Relaxed crystal structures

Fe3Au2 (I4/mmm), relaxed in r2SCAN:
{"group": "I4/mmm", "cell": {"a": 2.993, "c": 15.889}, "sites": [["Fe", "2a", 0, 0, 0], ["Fe", "4e", 0, 0, 0.4165], ["Au", "4e", 0, 0, 0.1864]]}

FePt (P4/nmm), relaxed in r2SCAN:
{"group": "P4/nmm", "origin": 2, "cell": {"a": 2.844, "c": 6.872}, "sites": [["Fe", "2c", 0.25, 0.25, 0.1127], ["Pt", "2c", 0.25, 0.25, 0.6519]]}

Fe4NiAu2 (I4/mmm), relaxed in r2SCAN:
{"group": "I4/mmm", "cell": {"a": 2.882, "c": 22.767}, "sites": [["Ni", "2a", 0, 0, 0], ["Fe", "4e", 0, 0, 0.438], ["Fe", "4e", 0, 0, 0.1237], ["Au", "4e", 0, 0, 0.2975]]}

Fe2CoAu (P4/nmm), relaxed in r2SCAN:
{"group": "P4/nmm", "origin": 2, "cell": {"a": 2.847, "c": 13.014}, "sites": [["Fe", "2c", 0.25, 0.25, 0.0569], ["Co", "2c", 0.25, 0.25, 0.8345], ["Fe", "2c", 0.25, 0.25, 0.2734], ["Au", "2c", 0.25, 0.25, 0.5848]]}

Fe6CoAu2 (I4/mmm), relaxed in r2SCAN:
{"group": "I4/mmm", "cell": {"a": 2.877, "c": 28.383}, "sites": [["Co", "2a", 0, 0, 0], ["Fe", "4e", 0, 0, 0.4512], ["Fe", "4e", 0, 0, 0.1], ["Fe", "4e", 0, 0, 0.3509], ["Au", "4e", 0, 0, 0.2118]]}

Fe6Au2Si (I4/mmm), relaxed in r2SCAN:
{"group": "I4/mmm", "cell": {"a": 2.847, "c": 28.699}, "sites": [["Si", "2a", 0, 0, 0], ["Fe", "4e", 0, 0, 0.4533], ["Fe", "4e", 0, 0, 0.0949], ["Fe", "4e", 0, 0, 0.3521], ["Au", "4e", 0, 0, 0.2114]]}

Fe6CoAu2 (P4/nmm), relaxed in r2SCAN:
{"group": "P4/nmm", "origin": 2, "cell": {"a": 2.846, "c": 28.859}, "sites": [["Fe", "2c", 0.25, 0.25, 0.0246], ["Fe", "2c", 0.25, 0.25, 0.9246], ["Co", "2c", 0.25, 0.25, 0.1239], ["Fe", "2c", 0.25, 0.25, 0.8276], ["Fe", "2c", 0.25, 0.25, 0.2233], ["Fe", "2c", 0.25, 0.25, 0.727], ["Fe", "2c", 0.25, 0.25, 0.3242], ["Au", "2c", 0.25, 0.25, 0.6127], ["Au", "2c", 0.25, 0.25, 0.4626]]}

Fe6CoAu2 (Immm), relaxed in r2SCAN:
{"group": "Immm", "cell": {"a": 8.491, "b": 8.881, "c": 3.158}, "sites": [["Co", "2a", 0, 0, 0], ["Au", "4e", 0.3252, 0, 0], ["Fe", "4g", 0, 0.3227, 0], ["Fe", "8n", 0.3456, 0.3273, 0]]}
